Relaxed structures from a DFT study of a Si dangling bond (backed by two O and one Si) near the interface of SiO2 on Si(001) (model 2)

They can include metastable forms and reference structures, such as a clean host or a free molecule. Learned potentials proposed many of the starting structures, and made any amorphous part.

A reaction's end (FH6O84Si167, net moment 1 μB), relaxed in r2SCAN:
258
Lattice="12.1738 0 0 0 12.1738 0 0.0833 -0.0539 29.9199" pbc="T T T"
H 12.136 8.181 0.053
Si 9.075 6.95 0.2
Si 7.018 10.745 0.528
Si 4.115 5.256 0.673
O 7.861 7.935 0.661
Si 0.944 0.399 0.797
O 8.614 5.577 0.924
H 3.53 1.235 1.134
Si 10.061 3.007 1.077
O 3.887 6.81 1.063
Si 11.173 7.755 1.085
O 2.054 11.422 1.144
Si 4.917 1.763 1.224
Si 0.025 4.096 1.214
Si 10.914 11.639 1.243
Si 7.323 8.847 1.935
O 3 9.107 1.89
Si 6.154 0.054 2.21
Si 8.742 4.592 2.227
Si 1.141 2.332 2.282
Si 4.744 3.764 2.372
Si 3.554 7.657 2.419
Si 9.932 1.148 2.47
Si 12.063 6.069 2.459
Si 11.004 9.657 2.46
Si 2.523 10.569 2.459
Si 6.748 4.279 3.533
Si 5.601 8.009 3.511
Si 7.941 0.662 3.628
Si 9.042 9.194 3.618
Si 4.362 11.504 3.618
Si 2.961 3.009 3.675
Si 1.805 6.682 3.702
Si 10.282 5.461 3.818
Si 0.644 10.227 3.829
Si 11.657 1.812 3.865
Si 6.145 6.134 4.897
Si 3.687 1.173 4.977
Si 7.323 2.481 4.984
Si 2.404 4.846 5.047
Si 9.652 7.355 5.043
Si 4.953 9.724 5.02
Si 8.504 10.999 5.018
Si 0.059 12.112 5.131
Si 10.985 3.657 5.153
Si 1.235 8.437 5.171
Si 5.503 1.836 6.346
Si 4.306 5.488 6.305
Si 1.905 0.573 6.422
Si 9.124 3.038 6.424
Si 7.872 6.712 6.407
Si 11.513 7.894 6.436
Si 3.118 9.105 6.408
Si 6.718 10.371 6.41
Si 10.346 11.547 6.408
Si 0.63 4.281 6.481
Si 6.111 0.025 7.747
Si 4.907 3.669 7.709
Si 3.699 7.281 7.746
Si 9.747 1.202 7.769
Si 1.264 2.416 7.771
Si 8.52 4.88 7.765
Si 12.159 6.096 7.821
Si 7.295 8.541 7.772
Si 10.95 9.735 7.786
Si 2.503 10.935 7.783
Si 7.931 0.597 9.129
Si 11.593 1.806 9.116
Si 3.096 3.048 9.104
Si 6.708 4.258 9.127
Si 1.855 6.721 9.122
Si 5.483 7.925 9.138
Si 9.12 9.134 9.135
Si 0.638 10.344 9.114
Si 4.313 11.588 9.138
Si 10.335 5.473 9.159
Si 2.483 4.878 10.449
Si 0.041 -0.012 10.492
Si 3.695 1.234 10.505
Si 7.307 2.409 10.485
Si 10.954 3.619 10.482
Si 6.123 6.106 10.481
Si 9.737 7.327 10.495
Si 1.247 8.544 10.504
Si 4.893 9.764 10.502
Si 8.538 10.957 10.511
Si 0.646 4.254 11.771
Si 4.306 5.486 11.827
Si 11.56 7.956 11.843
Si 1.873 0.59 11.862
Si 5.507 1.826 11.899
Si 9.12 3.001 11.85
Si 7.927 6.735 11.868
Si 3.064 9.189 11.872
Si 6.712 10.362 11.876
Si 10.389 11.554 11.858
Si 1.268 2.451 13.146
Si 12.161 6.074 13.089
Si 3.723 7.336 13.147
Si 9.735 1.173 13.227
Si 4.948 3.696 13.234
Si 8.494 4.858 13.158
Si 7.368 8.58 13.257
Si 11.014 9.771 13.284
Si 2.449 10.971 13.325
Si 6.047 12.141 13.273
Si 10.337 5.418 14.441
Si 1.819 6.752 14.359
Si 11.617 1.838 14.483
Si 3.102 3.035 14.509
Si 7.885 0.539 14.599
Si 5.533 7.939 14.56
Si 6.758 4.329 14.658
Si 9.189 9.209 14.665
Si 0.626 10.39 14.742
Si 4.266 11.517 14.746
Si 2.428 4.946 15.666
Si 9.873 7.256 15.74
Si 10.952 3.624 15.839
Si 7.385 2.431 15.9
Si 1.317 8.434 15.929
Si 12.161 0.162 16.023
Si 3.664 1.279 15.983
Si 6.087 6.18 16.019
Si 4.885 9.6 16.105
Si 8.512 10.994 16.133
Si 0.576 4.522 17.014
Si 3.99 5.978 17.057
Si 11.739 7.419 17.088
Si 5.555 1.938 17.248
Si 9.337 2.578 17.218
O 7.187 6.679 17.182
Si 10.114 0.247 17.257
Si 3.257 8.269 17.3
Si 1.784 0.939 17.363
Si 6.787 9.935 17.491
O 0.066 5.963 17.66
O 5.256 3.273 18.132
O 6.033 0.771 18.285
H 2.145 11.983 18.255
Si 7.306 7.755 18.424
O 11.363 8.302 18.392
Si 1.431 3.02 18.561
O 9.114 3.332 18.683
Si 4.229 4.376 18.737
O 2.981 8.586 18.89
Si 6.021 11.517 19.035
O 2.856 3.594 19.144
O 8.816 7.704 19.074
O 9.729 10.12 19.259
Si 10.149 8.577 19.411
Si 10.429 11.575 19.408
O 6.23 7.286 19.553
O 4.525 11.274 19.617
O 0.401 2.914 19.811
O 12.003 11.552 19.851
O 4.932 4.984 20.055
Si 8.854 3.174 20.276
O 7.035 11.6 20.335
O 7.83 1.939 20.516
Si 2.885 8.324 20.491
O 9.62 0.071 20.649
Si 5.377 6.429 20.645
O 2.288 -0.028 20.752
O 1.362 7.911 20.864
O 10.813 8.413 20.867
O 10.252 2.85 21.018
O 8.186 4.473 20.978
O 4.003 7.24 20.965
Si 3.621 11.228 20.961
Si 8.099 0.442 21.052
Si 0.714 12.018 21.142
Si 11.843 2.688 21.227
O 3.189 9.708 21.255
H 6.782 10.186 21.306
Si 12.108 7.807 21.631
O 0.111 1.22 21.731
O 11.755 6.237 21.741
F 6.611 9.369 21.737
O 6.29 6.025 21.93
O 4.524 11.747 22.188
Si 7.291 4.798 22.308
O 0.64 10.9 22.277
O 0.105 3.738 22.358
H 7.925 0.315 22.5
O 6.521 3.431 22.756
Si 12.009 5.21 22.947
O 12.159 8.554 23.081
Si 12.179 10.118 23.52
O 8.218 5.211 23.578
Si 4.561 -0.008 23.745
O 1.143 5.736 23.713
O 4.927 1.56 23.763
O 10.691 10.715 23.772
O 10.793 5.287 23.994
Si 6.077 2.63 24.097
O 3.1 11.859 24.375
Si 9.405 4.778 24.599
O 5.68 11.375 24.586
O 9.53 3.163 24.712
O 8.182 10.632 24.749
O 7.312 1.837 24.805
O 0.952 10.357 24.823
O 3.226 5.203 25.031
O 5.606 6.328 24.969
O 6.301 8.861 24.954
Si 9.704 11.077 25.005
O 5.466 3.716 25.116
O 9.649 0.522 25.203
Si 1.64 5.384 25.193
Si 6.7 10.378 25.32
Si 8.816 1.899 25.421
Si 2.353 10.908 25.443
Si 4.733 5.082 25.517
O 0.964 3.963 25.628
Si 6.04 7.586 25.887
O 3.311 9.671 25.857
O 9.193 5.447 26.063
O 1.26 6.617 26.179
O 10.283 10.166 26.21
O 2.904 2.404 26.551
O 7.376 7.241 26.728
O 0.437 1.542 26.819
Si 1.378 2.886 26.774
O 2.095 11.702 26.824
O 4.85 7.888 26.941
O 8.753 2.212 27.005
O 6.646 10.55 26.953
H 3.628 2.636 27.143
O 4.717 5.153 27.134
Si 8.276 6.016 27.269
Si 3.72 8.982 27.273
O 11.997 8.49 27.485
Si 0.886 0.202 27.649
Si 1.075 7.423 27.574
Si 11.102 9.86 27.558
O 7.303 4.805 27.758
O 11.974 11.198 27.846
O 2.408 8.29 27.918
O 5.427 2.913 28.083
O 1.175 3.666 28.16
Si 5.77 4.504 28.159
O 5.484 0.292 28.265
O 4.398 10.053 28.298
Si 5.815 10.864 28.337
O 9.281 0.145 28.487
Si 8.869 1.712 28.522
O 9.156 6.582 28.513
O 0.908 6.263 28.713
O 9.981 9.772 28.751
Si 5.856 1.668 29.042
O 1.292 0.702 29.141
O 7.452 1.807 29.29
Si 1.316 4.783 29.296
O 9.869 2.645 29.386
O 5.5 5.122 29.619
Si 9.384 11.086 29.575
O 2.884 4.741 29.762

A reaction's end (FH6O84Si167, net moment 1 μB), relaxed in r2SCAN:
258
Lattice="12.1738 0 0 0 12.1738 0 0.0833 -0.0539 29.9199" pbc="T T T"
H 12.135 8.183 0.052
Si 9.073 6.944 0.196
Si 7.025 10.741 0.548
Si 4.114 5.251 0.66
O 7.859 7.927 0.66
Si 0.931 0.406 0.824
O 8.617 5.568 0.919
O 3.887 6.806 1.046
H 3.528 1.232 1.133
Si 10.069 3.004 1.104
Si 11.171 7.752 1.08
O 2.052 11.425 1.132
Si 4.914 1.761 1.222
Si 0.031 4.09 1.218
Si 10.909 11.64 1.266
Si 7.326 8.835 1.939
O 3.002 9.105 1.875
Si 6.155 0.057 2.213
Si 8.744 4.593 2.231
Si 1.142 2.333 2.3
Si 4.746 3.764 2.365
Si 3.555 7.654 2.403
Si 2.525 10.568 2.443
Si 9.931 1.147 2.493
Si 12.066 6.068 2.453
Si 11.003 9.648 2.462
Si 6.749 4.275 3.529
Si 5.599 8 3.502
Si 7.937 0.662 3.638
Si 9.042 9.186 3.617
Si 4.363 11.499 3.61
Si 2.969 3.008 3.676
Si 1.809 6.679 3.69
Si 10.286 5.462 3.815
Si 0.649 10.226 3.817
Si 11.659 1.815 3.879
Si 6.144 6.128 4.89
Si 3.694 1.168 4.97
Si 7.322 2.482 4.988
Si 2.406 4.844 5.042
Si 9.654 7.352 5.04
Si 4.955 9.717 5.008
Si 8.506 10.993 5.014
Si 0.066 12.107 5.125
Si 10.985 3.661 5.155
Si 1.242 8.436 5.154
Si 5.502 1.833 6.347
Si 4.307 5.481 6.299
Si 1.914 0.566 6.41
Si 9.126 3.038 6.423
Si 7.871 6.705 6.398
Si 11.522 7.897 6.417
Si 3.122 9.097 6.393
Si 6.72 10.361 6.4
Si 10.351 11.542 6.397
Si 0.634 4.278 6.478
Si 6.115 0.014 7.734
Si 4.898 3.664 7.71
Si 3.705 7.276 7.733
Si 9.758 1.196 7.756
Si 1.272 2.404 7.759
Si 8.516 4.878 7.76
Si 12.167 6.105 7.8
Si 7.298 8.533 7.763
Si 10.959 9.733 7.772
Si 2.508 10.924 7.765
Si 7.94 0.588 9.105
Si 11.61 1.783 9.105
Si 3.087 3.04 9.11
Si 6.702 4.257 9.121
Si 10.344 5.482 9.13
Si 1.861 6.719 9.104
Si 5.484 7.921 9.127
Si 9.13 9.125 9.115
Si 0.646 10.337 9.1
Si 4.314 11.572 9.118
Si 10.981 3.626 10.425
Si 2.468 4.882 10.445
Si 3.69 1.205 10.488
Si 7.307 2.396 10.456
Si 6.117 6.108 10.476
Si 9.75 7.325 10.481
Si 1.262 8.539 10.485
Si 4.895 9.759 10.491
Si 8.55 10.949 10.482
Si 0.051 12.137 10.498
Si 9.155 3.005 11.759
Si 0.629 4.257 11.771
Si 4.292 5.486 11.817
Si 7.93 6.747 11.847
Si 11.586 7.94 11.824
Si 6.722 10.373 11.841
Si 1.886 0.559 11.874
Si 5.505 1.79 11.865
Si 3.069 9.183 11.864
Si 10.391 11.513 11.851
Si 9.76 1.194 13.134
Si 1.28 2.447 13.121
Si 8.521 4.839 13.074
Si 12.149 6.076 13.112
Si 3.697 7.333 13.148
Si 4.926 3.657 13.172
Si 7.37 8.611 13.229
Si 11.026 9.719 13.287
Si 6.064 12.127 13.267
Si 2.465 10.934 13.356
Si 11.625 1.813 14.421
Si 10.288 5.455 14.44
Si 1.809 6.727 14.394
Si 7.934 0.622 14.506
Si 3.108 3.024 14.494
Si 6.766 4.276 14.517
Si 5.531 7.946 14.517
Si 9.197 9.171 14.667
Si 0.622 10.333 14.764
Si 4.303 11.481 14.772
Si 10.985 3.623 15.738
Si 2.558 4.956 15.694
Si 6.36 6.19 15.817
Si 7.431 2.475 15.857
Si 9.405 7.121 15.872
Si 8.775 11.162 15.928
Si 12.215 0.165 15.98
Si 3.711 1.275 15.96
Si 1.117 8.319 15.998
Si 4.777 9.489 16.137
O 7.872 6.66 16.432
Si 0.615 4.46 16.938
H 7.659 10.433 17.028
Si 4.242 5.954 17.062
Si 10.215 0.352 17.237
Si 5.612 1.936 17.202
Si 9.389 2.651 17.177
Si 11.45 7.249 17.163
Si 1.838 0.882 17.322
Si 3.157 8.132 17.298
O 12.13 5.825 17.602
Si 6.405 9.7 17.84
O 6.135 0.678 18.088
O 5.314 3.189 18.21
H 2.158 11.912 18.215
Si 1.417 2.935 18.486
O 9.154 3.438 18.628
O 11.236 7.966 18.597
Si 4.245 4.295 18.74
O 2.962 8.459 18.899
O 2.839 3.535 19.026
O 9.894 10.142 19.102
Si 5.943 11.584 19.074
Si 10.475 11.63 19.377
Si 7.154 8.23 19.521
O 6.257 6.885 19.617
O 8.746 7.87 19.551
Si 10.178 8.638 19.591
O 4.436 11.633 19.662
O 0.404 2.819 19.752
O 12.027 11.633 19.894
Si 8.866 3.234 20.216
O 4.734 4.834 20.184
O 7.008 11.702 20.288
O 7.869 1.979 20.397
Si 2.917 8.327 20.513
O 9.604 0.05 20.609
Si 5.276 6.241 20.754
O 2.253 0.064 20.875
F 6.874 8.999 20.894
Si 8.089 0.489 20.992
O 10.258 2.914 20.971
O 8.166 4.494 20.97
O 4.019 7.237 21.029
O 1.412 7.963 20.982
O 10.935 8.706 21.009
Si 3.597 11.335 21.003
O 3.266 9.765 21.14
Si 11.843 2.73 21.183
Si 0.68 12.091 21.223
Si 12.157 7.929 21.744
O 12.229 1.289 21.803
O 11.687 6.386 21.797
O 6.173 5.86 22.053
O 0.139 3.861 22.219
Si 7.296 4.716 22.337
O 0.623 10.958 22.349
O 4.5 11.72 22.276
H 7.938 0.437 22.448
O 6.631 3.295 22.77
Si 11.996 5.274 22.917
O 0.071 8.609 23.222
O 8.219 5.19 23.586
Si 12.186 10.184 23.61
O 1.128 5.77 23.708
Si 4.549 -0.001 23.816
O 4.919 1.563 23.817
O 10.678 10.734 23.819
O 10.795 5.239 23.979
Si 6.103 2.595 24.135
O 3.09 11.899 24.459
Si 9.408 4.755 24.604
O 9.509 3.141 24.725
O 5.663 11.388 24.667
O 8.17 10.644 24.78
O 7.295 1.798 24.904
O 0.928 10.458 24.925
O 3.221 5.196 25.001
O 5.58 6.358 24.969
O 6.293 8.875 24.965
O 5.503 3.755 25.073
Si 9.692 11.078 25.053
Si 1.637 5.39 25.179
O 9.652 0.517 25.274
Si 6.697 10.384 25.366
Si 8.815 1.891 25.473
Si 4.728 5.09 25.495
Si 2.356 10.948 25.529
O 0.959 3.966 25.607
Si 6.035 7.596 25.896
O 3.296 9.684 25.903
O 9.206 5.443 26.061
O 1.276 6.613 26.187
O 10.263 10.146 26.244
O 2.913 2.439 26.525
O 7.382 7.239 26.713
O 0.449 1.542 26.812
Si 1.379 2.894 26.756
O 2.135 11.724 26.927
O 8.781 2.239 27.047
O 4.858 7.898 26.965
O 6.66 10.519 27
O 4.708 5.138 27.114
H 3.622 2.62 27.152
Si 8.278 6.013 27.26
Si 3.722 8.981 27.309
O 12.01 8.492 27.495
Si 1.081 7.416 27.584
Si 11.109 9.858 27.579
Si 0.879 0.221 27.682
O 7.297 4.805 27.739
O 11.972 11.206 27.85
O 2.416 8.274 27.947
O 5.436 2.901 28.07
O 1.169 3.671 28.143
Si 5.765 4.496 28.14
O 5.499 0.282 28.276
O 4.402 10.047 28.338
Si 5.821 10.854 28.373
O 9.275 0.141 28.505
O 9.151 6.578 28.509
Si 8.876 1.712 28.554
O 0.899 6.256 28.72
O 9.998 9.769 28.782
Si 5.861 1.666 29.044
O 1.242 0.746 29.173
O 7.454 1.813 29.311
Si 1.312 4.774 29.292
O 9.882 2.634 29.418
O 5.495 5.114 29.6
Si 9.387 11.084 29.595
O 2.881 4.731 29.755

A reaction's end (FH6O84Si167, net moment 1 μB), relaxed in r2SCAN:
258
Lattice="12.1738 0 0 0 12.1738 0 0.0833 -0.0539 29.9199" pbc="T T T"
H 12.132 8.173 0.057
Si 9.073 6.934 0.203
Si 7.027 10.731 0.547
Si 4.115 5.237 0.663
O 7.857 7.919 0.66
Si 0.929 0.396 0.83
O 8.612 5.56 0.925
O 3.883 6.791 1.049
H 3.526 1.219 1.129
Si 10.068 2.994 1.105
Si 11.169 7.742 1.086
O 2.048 11.413 1.135
Si 4.912 1.748 1.221
Si 0.03 4.08 1.223
Si 10.908 11.629 1.266
Si 7.322 8.825 1.939
O 2.997 9.091 1.876
Si 6.152 0.043 2.212
Si 8.741 4.581 2.233
Si 1.139 2.322 2.304
Si 4.744 3.749 2.366
Si 3.551 7.64 2.405
Si 2.52 10.554 2.445
Si 9.927 1.136 2.492
Si 12.062 6.057 2.458
Si 10.999 9.638 2.465
Si 6.745 4.262 3.531
Si 5.595 7.988 3.502
Si 7.933 0.65 3.636
Si 9.037 9.174 3.618
Si 4.359 11.486 3.61
Si 2.966 2.995 3.678
Si 1.806 6.666 3.693
Si 10.282 5.45 3.818
Si 0.645 10.213 3.819
Si 11.655 1.802 3.88
Si 6.138 6.115 4.891
Si 3.688 1.153 4.97
Si 7.316 2.468 4.988
Si 2.401 4.831 5.044
Si 9.648 7.34 5.041
Si 4.949 9.704 5.009
Si 8.499 10.98 5.013
Si 0.06 12.094 5.125
Si 10.981 3.648 5.156
Si 1.236 8.422 5.157
Si 5.496 1.82 6.346
Si 4.301 5.47 6.302
Si 1.908 0.552 6.41
Si 9.121 3.024 6.421
Si 7.865 6.693 6.398
Si 11.515 7.883 6.419
Si 3.115 9.083 6.395
Si 6.713 10.349 6.4
Si 10.345 11.528 6.394
Si 0.628 4.263 6.478
Si 6.107 0.002 7.733
Si 4.892 3.651 7.709
Si 3.694 7.263 7.738
Si 9.75 1.181 7.752
Si 1.265 2.389 7.759
Si 8.512 4.864 7.757
Si 12.159 6.089 7.802
Si 7.29 8.521 7.762
Si 10.951 9.72 7.771
Si 2.499 10.91 7.766
Si 7.932 0.577 9.103
Si 11.6 1.764 9.102
Si 3.079 3.027 9.107
Si 6.699 4.242 9.117
Si 10.337 5.464 9.133
Si 1.848 6.706 9.111
Si 5.477 7.908 9.127
Si 9.122 9.114 9.113
Si 0.637 10.322 9.102
Si 4.305 11.561 9.117
Si 10.971 3.601 10.425
Si 2.458 4.864 10.445
Si 3.68 1.194 10.485
Si 7.3 2.384 10.456
Si 6.114 6.091 10.47
Si 9.742 7.313 10.476
Si 1.244 8.528 10.494
Si 4.886 9.748 10.489
Si 8.539 10.938 10.48
Si 0.041 12.121 10.499
Si 9.145 2.988 11.766
Si 0.618 4.23 11.77
Si 4.289 5.466 11.806
Si 7.927 6.735 11.841
Si 11.563 7.931 11.835
Si 6.713 10.363 11.839
Si 1.877 0.549 11.872
Si 5.496 1.781 11.861
Si 3.06 9.172 11.862
Si 10.376 11.5 11.853
Si 9.754 1.177 13.144
Si 1.273 2.427 13.133
Si 8.522 4.833 13.07
Si 12.132 6.05 13.099
Si 3.702 7.316 13.129
Si 4.915 3.644 13.172
Si 7.363 8.598 13.22
Si 10.99 9.714 13.303
Si 6.057 12.121 13.26
Si 2.456 10.927 13.351
Si 1.812 6.689 14.348
Si 11.615 1.798 14.438
Si 7.92 0.596 14.518
Si 3.104 3.003 14.506
Si 6.762 4.275 14.5
Si 10.284 5.44 14.451
Si 5.532 7.93 14.505
Si 9.148 9.164 14.704
Si 0.605 10.329 14.748
Si 4.3 11.475 14.764
Si 2.545 4.943 15.69
Si 7.426 2.477 15.831
Si 10.979 3.61 15.759
Si 6.361 6.18 15.811
Si 9.403 7.109 15.886
Si 1.115 8.292 15.912
Si 12.179 0.14 15.997
Si 3.705 1.252 15.979
Si 8.644 11.125 16.001
Si 4.785 9.485 16.107
O 7.87 6.638 16.439
Si 0.608 4.464 16.957
Si 4.241 5.949 17.036
Si 11.485 7.263 17.124
Si 5.63 1.935 17.195
Si 9.366 2.637 17.184
Si 3.118 8.11 17.235
Si 10.152 0.32 17.255
Si 1.816 0.872 17.334
O 12.124 5.835 17.616
O 6.246 0.709 18.073
Si 6.158 9.601 18.058
O 5.325 3.19 18.197
H 2.139 11.904 18.229
Si 1.432 2.94 18.501
O 11.389 8.117 18.497
O 9.128 3.424 18.634
Si 4.263 4.304 18.724
O 2.778 8.36 18.823
O 2.86 3.542 19.023
H 5.054 9.106 18.961
Si 5.997 11.652 19.09
O 9.888 10.152 19.174
O 8.932 7.773 19.425
Si 10.477 11.642 19.407
Si 7.35 8.168 19.486
Si 10.299 8.646 19.545
O 6.437 6.832 19.619
O 4.487 11.829 19.669
O 0.439 2.823 19.78
O 12.039 11.65 19.894
O 4.777 4.865 20.149
Si 8.873 3.244 20.231
O 7.045 11.717 20.32
Si 2.947 8.331 20.435
O 7.881 1.993 20.452
O 9.635 0.084 20.648
Si 5.361 6.263 20.706
O 2.259 0.104 20.872
O 4.128 7.306 20.908
F 7.175 8.94 20.875
O 3.295 9.815 20.94
Si 8.118 0.504 21.038
O 10.28 2.938 20.963
O 8.184 4.508 20.985
O 11.048 8.688 20.965
Si 3.617 11.389 20.952
O 1.514 7.935 21.071
Si 11.857 2.732 21.2
Si 0.691 12.1 21.227
O 12.224 1.286 21.819
O 11.727 6.379 21.803
Si 12.227 7.914 21.762
O 6.183 5.872 22.052
O 0.152 3.85 22.25
Si 7.304 4.729 22.346
O 0.65 10.953 22.342
O 4.48 11.665 22.281
H 7.966 0.437 22.493
O 6.634 3.309 22.775
Si 12.01 5.27 22.931
O 0.084 8.61 23.235
O 8.221 5.194 23.602
Si 12.203 10.188 23.607
O 1.138 5.77 23.726
Si 4.558 -0.02 23.808
O 4.943 1.541 23.782
O 10.694 10.741 23.812
O 10.798 5.245 23.982
Si 6.108 2.587 24.127
O 3.107 11.909 24.479
Si 9.415 4.755 24.611
O 9.518 3.139 24.727
O 5.676 11.369 24.656
O 8.185 10.633 24.777
O 7.303 1.796 24.899
O 0.938 10.471 24.925
O 3.228 5.194 25.016
O 5.598 6.336 24.971
O 6.311 8.858 24.963
Si 9.705 11.075 25.047
O 5.488 3.727 25.078
Si 1.645 5.383 25.195
O 9.657 0.513 25.273
Si 6.71 10.37 25.36
Si 8.821 1.887 25.471
Si 4.736 5.075 25.501
Si 2.365 10.951 25.537
O 0.966 3.958 25.614
Si 6.044 7.581 25.895
O 3.299 9.68 25.904
O 9.216 5.435 26.072
O 1.279 6.602 26.203
O 10.28 10.143 26.237
O 2.916 2.429 26.544
O 7.386 7.226 26.724
O 0.452 1.534 26.817
Si 1.381 2.886 26.765
O 2.14 11.716 26.939
O 8.782 2.231 27.047
O 4.858 7.887 26.953
O 6.669 10.509 26.994
O 4.721 5.13 27.119
H 3.627 2.625 27.163
Si 8.285 6.002 27.269
Si 3.728 8.972 27.306
O 12.017 8.487 27.503
Si 1.087 7.411 27.596
Si 11.114 9.852 27.579
Si 0.882 0.214 27.689
O 7.307 4.792 27.751
O 11.976 11.2 27.858
O 2.423 8.268 27.951
O 5.44 2.892 28.074
O 1.16 3.666 28.148
Si 5.774 4.486 28.147
O 5.508 0.272 28.273
O 4.413 10.034 28.335
Si 5.831 10.844 28.368
O 9.277 0.133 28.505
O 9.159 6.569 28.517
Si 8.878 1.704 28.553
O 0.907 6.254 28.735
O 9.997 9.762 28.776
Si 5.865 1.655 29.045
O 1.242 0.742 29.18
O 7.457 1.804 29.313
Si 1.313 4.766 29.299
O 9.884 2.626 29.417
O 5.499 5.102 29.607
Si 9.388 11.075 29.593
O 2.884 4.714 29.756
